Relaxed structures: Im-3m V(100) on Pm-3m VTc(100)

1 cell of V(100) on 1 of VTc(100), with [010] along [010]; the film is strained by +0.8% and +0.8% in the plane and −0.8% along its normal. The learned potential PET-MAD placed the film on the substrate, for up to three pairs of terminations. DFT then relaxed up to 6 Å on each side of the interface, with the rest of the substrate held and the rest of the film rigid, and the same atoms of each slab alone.

The interface (4 Tc and 12 V atoms), relaxed in r2SCAN+rVV10:
16
Lattice="3.0031 0 0 0 3.0031 0 0 0 35.84" pbc="T T F"
V 0.004 0.002 6.949
Tc 1.501 1.503 8.224
V 3.003 0.002 9.817
Tc 1.502 1.502 11.256
V 0 0 12.763
Tc 1.502 1.502 14.245
V 3.002 0 15.747
Tc 1.5 1.501 17.235
V 3.001 3.001 18.716
V 1.499 1.498 20.219
V 3.001 3.002 21.679
V 1.5 1.504 23.178
V 0 0.007 24.627
V 1.5 1.508 26.142
V 3.002 0.004 27.632
V 1.499 1.503 28.949

The slab of Pm-3m VTc(100) alone (4 Tc and 4 V atoms), relaxed in r2SCAN+rVV10:
8
Lattice="3.0031 0 0 0 3.0031 0 0 0 24" pbc="T T F"
V 0.004 0.002 6.916
Tc 1.501 1.503 8.191
V 3.003 0.002 9.784
Tc 1.502 1.502 11.223
V 0.002 0.004 12.767
Tc 1.502 1.504 14.209
V 0.003 0.01 15.788
Tc 1.493 1.477 17.088

The strained slab of Im-3m V(100) alone (8 V atoms), relaxed in r2SCAN+rVV10:
8
Lattice="3.0031 0 0 0 3.0031 0 0 0 24" pbc="T T F"
V 0.002 0.017 6.984
V 1.504 1.519 8.268
V 0.003 0.018 9.757
V 1.505 1.521 11.28
V 0.004 0.019 12.714
V 1.505 1.52 14.228
V 0.003 0.016 15.718
V 1.503 1.516 17.035

The interface (4 Tc and 12 V atoms), relaxed in r2SCAN+rVV10:
16
Lattice="3.0031 0 0 0 3.0031 0 0 0 35.84" pbc="T T F"
Tc 1.507 1.509 6.939
V 3.001 0.003 8.228
Tc 1.502 1.504 9.827
V 3.001 0 11.274
Tc 1.502 1.499 12.807
V 0.002 2.998 14.265
Tc 1.505 1.495 15.789
V 0.002 2.995 17.245
V 1.504 1.491 18.763
V 0.005 2.991 20.216
V 1.51 1.487 21.691
V 0.012 2.985 23.179
V 1.518 1.48 24.638
V 0.015 2.981 26.153
V 1.517 1.477 27.643
V 0.014 2.976 28.959

The slab of Pm-3m VTc(100) alone (4 Tc and 4 V atoms), relaxed in r2SCAN+rVV10:
8
Lattice="3.0031 0 0 0 3.0031 0 0 0 24" pbc="T T F"
Tc 1.507 1.509 6.917
V 3.001 0.003 8.207
Tc 1.502 1.504 9.806
V 3.001 0 11.253
Tc 1.5 1.502 12.801
V 3.002 0 14.228
Tc 1.501 1.501 15.818
V 3.001 0 17.123
